Relaxed structures: P63/mmc Hf(0001) on Pnna BiTaO4(010)

6 cells of Hf(0001) on 2 of BiTaO4(010), with [1-100] along [100]; the film is strained by +4.0% and +2.2% in the plane and −1.1% along its normal. The learned potential PET-MAD placed the film on the substrate, for up to three pairs of terminations. DFT then relaxed up to 6 Å on each side of the interface, with the rest of the substrate held and the rest of the film rigid, and the same atoms of each slab alone.

The interface (Bi16Hf30O64Ta16), relaxed in r2SCAN+rVV10:
126
Lattice="0 5.6338 0 -9.9259 0 0 0 0 48" pbc="T T F"
Bi -6.349 4.12 6.894
Bi -1.386 4.12 6.894
O -5.574 2.3 7.478
O -0.611 2.3 7.478
O -9.625 4.998 7.619
O -4.662 4.998 7.619
O -7.481 0.697 8.726
O -2.518 0.697 8.726
O -7.349 3.676 8.702
O -2.386 3.676 8.702
Ta -6.215 1.939 9.278
Ta -1.252 1.939 9.278
Ta -8.792 4.866 9.362
Ta -3.829 4.866 9.362
O -4.986 0.692 10.041
O -0.023 0.692 10.041
O -9.87 3.455 9.993
O -4.907 3.455 9.993
O -7.054 2.343 11.045
O -2.091 2.343 11.045
O -7.905 5.131 11.146
O -2.942 5.131 11.146
Bi -8.566 1.409 12.242
Bi -3.603 1.409 12.242
Bi -6.323 4.225 12.242
Bi -1.36 4.225 12.242
O -7.006 0.492 13.386
O -2.043 0.492 13.386
O -7.883 3.309 13.386
O -2.92 3.309 13.386
O -9.891 2.023 14.536
O -4.928 2.023 14.536
O -4.998 4.84 14.536
O -0.035 4.84 14.536
Ta -6.204 0.765 15.181
Ta -1.241 0.765 15.181
Ta -8.685 3.582 15.181
Ta -3.722 3.582 15.181
O -7.48 2.023 15.826
O -2.517 2.023 15.826
O -7.409 4.84 15.826
O -2.446 4.84 15.826
O -5.401 0.492 16.977
O -0.438 0.492 16.977
O -9.488 3.309 16.977
O -4.525 3.309 16.977
Bi -8.805 1.409 18.12
Bi -3.842 1.409 18.12
Bi -6.084 4.225 18.12
Bi -1.121 4.225 18.12
O -5.401 2.325 19.264
O -0.438 2.325 19.264
O -9.488 5.142 19.264
O -4.525 5.142 19.264
O -7.48 0.793 20.414
O -2.517 0.793 20.414
O -7.409 3.61 20.414
O -2.446 3.61 20.414
Ta -6.204 2.052 21.059
Ta -1.241 2.052 21.059
Ta -8.685 4.869 21.059
Ta -3.722 4.869 21.059
O -9.891 0.793 21.704
O -4.928 0.793 21.704
O -4.998 3.61 21.704
O -0.035 3.61 21.704
O -7.006 2.325 22.855
O -2.043 2.325 22.855
O -7.883 5.142 22.855
O -2.92 5.142 22.855
Bi -8.566 1.409 23.998
Bi -3.603 1.409 23.998
Bi -6.323 4.225 23.998
Bi -1.36 4.225 23.998
O -3.069 3.4 25.023
O -1.937 0.536 25.078
O -7.899 3.313 25.133
O -6.992 0.518 25.169
O -9.779 1.913 26.291
O -4.997 2.046 26.316
O -0.051 4.769 26.294
O -5.038 4.843 26.39
Ta -1.182 0.666 26.913
Ta -3.737 3.495 26.885
Ta -6.235 0.692 26.97
Ta -8.706 3.468 26.97
O -2.425 2.079 27.214
O -2.47 4.833 27.334
O -7.471 4.816 27.467
O -7.438 2.054 27.573
O -9.589 3.376 28.8
Bi -3.763 0.684 28.92
O -4.214 3.354 28.903
O -1.279 0.718 29.031
O -6.016 0.544 29.134
Bi -8.789 0.526 29.236
Hf -0.219 3.347 30.687
Hf -3.762 3.435 30.81
Hf -1.762 0.429 30.969
Hf -5.778 0.251 31.081
Hf -7.161 3.04 31.273
Hf -8.678 0.287 31.913
Hf -2.032 4.16 33.546
Hf -3.736 1.234 33.572
Hf -5.412 4.093 33.591
Hf -6.864 1.318 33.8
Hf -0.646 1.303 33.756
Hf -8.666 3.767 33.755
Hf -8.701 0.318 36.108
Hf -5.392 0.318 36.108
Hf -2.084 0.318 36.108
Hf -7.047 3.134 36.108
Hf -3.738 3.134 36.108
Hf -0.429 3.134 36.108
Hf -7.046 1.23 38.649
Hf -3.737 1.23 38.649
Hf -0.429 1.23 38.649
Hf -8.7 4.046 38.649
Hf -5.392 4.046 38.649
Hf -2.083 4.046 38.649
Hf -8.704 0.309 41.025
Hf -5.395 0.309 41.025
Hf -2.086 0.309 41.025
Hf -7.049 3.126 41.025
Hf -3.741 3.126 41.025
Hf -0.432 3.126 41.025

The strained slab of P63/mmc Hf(0001) alone (Hf30), relaxed in r2SCAN+rVV10:
30
Lattice="0 5.6338 0 -9.9259 0 0 0 0 23.04" pbc="T T F"
Hf -8.733 0.416 6.689
Hf -5.425 0.415 6.69
Hf -2.115 0.415 6.69
Hf -7.078 3.231 6.689
Hf -3.77 3.231 6.689
Hf -0.462 3.23 6.689
Hf -7.078 1.327 9.016
Hf -3.77 1.327 9.015
Hf -0.461 1.327 9.016
Hf -8.732 4.144 9.014
Hf -5.424 4.143 9.016
Hf -2.115 4.144 9.015
Hf -8.732 0.412 11.52
Hf -5.424 0.412 11.52
Hf -2.115 0.412 11.52
Hf -7.078 3.228 11.52
Hf -3.77 3.228 11.52
Hf -0.461 3.228 11.52
Hf -7.078 1.324 14.06
Hf -3.769 1.324 14.06
Hf -0.46 1.324 14.06
Hf -8.732 4.141 14.06
Hf -5.423 4.141 14.06
Hf -2.115 4.141 14.06
Hf -8.735 0.403 16.436
Hf -5.426 0.403 16.436
Hf -2.118 0.403 16.436
Hf -7.081 3.22 16.436
Hf -3.772 3.22 16.436
Hf -0.464 3.22 16.436
